Relaxed structures from a DFT study of a single Mo adatom on Rh(110)

They can include metastable forms and reference structures, such as a clean host or a free molecule. Learned potentials proposed many of the starting structures, and made any amorphous part.

A clean slab (Rh84, net moment 1.7 μB), relaxed in r2SCAN+rVV10 with the first 36 atoms held:
84
Lattice="10.7147 0 0 0 11.3646 0 0 0 23.5" pbc="T T F"
Rh 0 0 2
Rh 2.678 0 2
Rh 5.357 0 2
Rh 8.036 0 2
Rh 0 3.788 2
Rh 2.678 3.788 2
Rh 5.357 3.788 2
Rh 8.036 3.788 2
Rh 0 7.576 2
Rh 2.678 7.576 2
Rh 5.357 7.576 2
Rh 8.036 7.576 2
Rh 1.339 1.894 3.339
Rh 4.018 1.894 3.339
Rh 6.696 1.894 3.339
Rh 9.375 1.894 3.339
Rh 1.339 5.682 3.339
Rh 4.018 5.682 3.339
Rh 6.696 5.682 3.339
Rh 9.375 5.682 3.339
Rh 1.339 9.47 3.339
Rh 4.018 9.47 3.339
Rh 6.696 9.47 3.339
Rh 9.375 9.47 3.339
Rh 0 0 4.679
Rh 2.678 0 4.679
Rh 5.357 0 4.679
Rh 8.036 0 4.679
Rh 0 3.788 4.679
Rh 2.678 3.788 4.679
Rh 5.357 3.788 4.679
Rh 8.036 3.788 4.679
Rh 0 7.576 4.679
Rh 2.678 7.576 4.679
Rh 5.357 7.576 4.679
Rh 8.036 7.576 4.679
Rh 1.339 1.894 6.008
Rh 4.018 1.894 6.008
Rh 6.696 1.894 6.008
Rh 9.375 1.894 6.008
Rh 1.339 5.682 6.008
Rh 4.018 5.682 6.008
Rh 6.696 5.682 6.008
Rh 9.375 5.682 6.008
Rh 1.339 9.47 6.008
Rh 4.018 9.47 6.008
Rh 6.696 9.47 6.008
Rh 9.375 9.47 6.008
Rh 0 0 7.32
Rh 2.678 0 7.32
Rh 5.357 0 7.32
Rh 8.036 0 7.32
Rh 0 3.788 7.32
Rh 2.678 3.788 7.32
Rh 5.357 3.788 7.32
Rh 8.036 3.788 7.32
Rh 0 7.576 7.32
Rh 2.678 7.576 7.32
Rh 5.357 7.576 7.32
Rh 8.036 7.576 7.32
Rh 1.339 1.894 8.717
Rh 4.018 1.894 8.717
Rh 6.696 1.894 8.717
Rh 9.375 1.894 8.717
Rh 1.339 5.682 8.717
Rh 4.018 5.682 8.717
Rh 6.696 5.682 8.717
Rh 9.375 5.682 8.717
Rh 1.339 9.47 8.717
Rh 4.018 9.47 8.717
Rh 6.696 9.47 8.717
Rh 9.375 9.47 8.717
Rh 0 0 9.922
Rh 2.678 0 9.922
Rh 5.357 0 9.922
Rh 8.036 0 9.922
Rh 0 3.788 9.922
Rh 2.678 3.788 9.922
Rh 5.357 3.788 9.922
Rh 8.036 3.788 9.922
Rh 0 7.576 9.922
Rh 2.678 7.576 9.922
Rh 5.357 7.576 9.922
Rh 8.036 7.576 9.922

A clean slab (Rh84), relaxed in PBEsol with the first 36 atoms held:
84
Lattice="10.692 0 0 0 11.3406 0 0 0 23.4504" pbc="T T F"
Rh 0 0 1.996
Rh 2.673 0 1.996
Rh 5.346 0 1.996
Rh 8.019 0 1.996
Rh 0 3.78 1.996
Rh 2.673 3.78 1.996
Rh 5.346 3.78 1.996
Rh 8.019 3.78 1.996
Rh 0 7.56 1.996
Rh 2.673 7.56 1.996
Rh 5.346 7.56 1.996
Rh 8.019 7.56 1.996
Rh 1.336 1.89 3.332
Rh 4.009 1.89 3.332
Rh 6.682 1.89 3.332
Rh 9.355 1.89 3.332
Rh 1.336 5.67 3.332
Rh 4.009 5.67 3.332
Rh 6.682 5.67 3.332
Rh 9.355 5.67 3.332
Rh 1.336 9.45 3.332
Rh 4.009 9.45 3.332
Rh 6.682 9.45 3.332
Rh 9.355 9.45 3.332
Rh 0 0 4.669
Rh 2.673 0 4.669
Rh 5.346 0 4.669
Rh 8.019 0 4.669
Rh 0 3.78 4.669
Rh 2.673 3.78 4.669
Rh 5.346 3.78 4.669
Rh 8.019 3.78 4.669
Rh 0 7.56 4.669
Rh 2.673 7.56 4.669
Rh 5.346 7.56 4.669
Rh 8.019 7.56 4.669
Rh 1.336 1.89 5.99
Rh 4.009 1.89 5.99
Rh 6.682 1.89 5.99
Rh 9.355 1.89 5.99
Rh 1.336 5.67 5.99
Rh 4.009 5.67 5.99
Rh 6.682 5.67 5.99
Rh 9.355 5.67 5.99
Rh 1.336 9.45 5.99
Rh 4.009 9.45 5.99
Rh 6.682 9.45 5.99
Rh 9.355 9.45 5.99
Rh 0 0 7.305
Rh 2.673 0 7.305
Rh 5.346 0 7.305
Rh 8.019 0 7.305
Rh 0 3.78 7.305
Rh 2.673 3.78 7.305
Rh 5.346 3.78 7.305
Rh 8.019 3.78 7.305
Rh 0 7.56 7.305
Rh 2.673 7.56 7.305
Rh 5.346 7.56 7.305
Rh 8.019 7.56 7.305
Rh 1.336 1.89 8.684
Rh 4.009 1.89 8.684
Rh 6.682 1.89 8.684
Rh 9.355 1.89 8.684
Rh 1.336 5.67 8.684
Rh 4.009 5.67 8.684
Rh 6.682 5.67 8.684
Rh 9.355 5.67 8.684
Rh 1.336 9.45 8.684
Rh 4.009 9.45 8.684
Rh 6.682 9.45 8.684
Rh 9.355 9.45 8.684
Rh 0 0 9.878
Rh 2.673 0 9.878
Rh 5.346 0 9.878
Rh 8.019 0 9.878
Rh 0 3.78 9.878
Rh 2.673 3.78 9.878
Rh 5.346 3.78 9.878
Rh 8.019 3.78 9.878
Rh 0 7.56 9.878
Rh 2.673 7.56 9.878
Rh 5.346 7.56 9.878
Rh 8.019 7.56 9.878

A clean slab (Rh84), relaxed in RPBE with the first 36 atoms held:
84
Lattice="10.9002 0 0 0 11.5614 0 0 0 23.907" pbc="T T F"
Rh 0 0 2.035
Rh 2.725 0 2.035
Rh 5.45 0 2.035
Rh 8.175 0 2.035
Rh 0 3.854 2.035
Rh 2.725 3.854 2.035
Rh 5.45 3.854 2.035
Rh 8.175 3.854 2.035
Rh 0 7.708 2.035
Rh 2.725 7.708 2.035
Rh 5.45 7.708 2.035
Rh 8.175 7.708 2.035
Rh 1.362 1.927 3.397
Rh 4.087 1.927 3.397
Rh 6.812 1.927 3.397
Rh 9.537 1.927 3.397
Rh 1.362 5.781 3.397
Rh 4.087 5.781 3.397
Rh 6.812 5.781 3.397
Rh 9.537 5.781 3.397
Rh 1.362 9.634 3.397
Rh 4.087 9.634 3.397
Rh 6.812 9.634 3.397
Rh 9.537 9.634 3.397
Rh 0 0 4.76
Rh 2.725 0 4.76
Rh 5.45 0 4.76
Rh 8.175 0 4.76
Rh 0 3.854 4.76
Rh 2.725 3.854 4.76
Rh 5.45 3.854 4.76
Rh 8.175 3.854 4.76
Rh 0 7.708 4.76
Rh 2.725 7.708 4.76
Rh 5.45 7.708 4.76
Rh 8.175 7.708 4.76
Rh 1.362 1.927 6.107
Rh 4.087 1.927 6.107
Rh 6.812 1.927 6.107
Rh 9.537 1.927 6.107
Rh 1.362 5.781 6.107
Rh 4.087 5.781 6.107
Rh 6.812 5.781 6.107
Rh 9.537 5.781 6.107
Rh 1.362 9.634 6.107
Rh 4.087 9.634 6.107
Rh 6.812 9.634 6.107
Rh 9.537 9.634 6.107
Rh 0 0 7.448
Rh 2.725 0 7.448
Rh 5.45 0 7.448
Rh 8.175 0 7.448
Rh 0 3.854 7.448
Rh 2.725 3.854 7.448
Rh 5.45 3.854 7.448
Rh 8.175 3.854 7.448
Rh 0 7.708 7.448
Rh 2.725 7.708 7.448
Rh 5.45 7.708 7.448
Rh 8.175 7.708 7.448
Rh 1.362 1.927 8.854
Rh 4.087 1.927 8.854
Rh 6.812 1.927 8.854
Rh 9.537 1.927 8.854
Rh 1.362 5.781 8.854
Rh 4.087 5.781 8.854
Rh 6.812 5.781 8.854
Rh 9.537 5.781 8.854
Rh 1.362 9.634 8.854
Rh 4.087 9.634 8.854
Rh 6.812 9.634 8.854
Rh 9.537 9.634 8.854
Rh 0 0 10.072
Rh 2.725 0 10.072
Rh 5.45 0 10.072
Rh 8.175 0 10.072
Rh 0 3.854 10.072
Rh 2.725 3.854 10.072
Rh 5.45 3.854 10.072
Rh 8.175 3.854 10.072
Rh 0 7.708 10.072
Rh 2.725 7.708 10.072
Rh 5.45 7.708 10.072
Rh 8.175 7.708 10.072
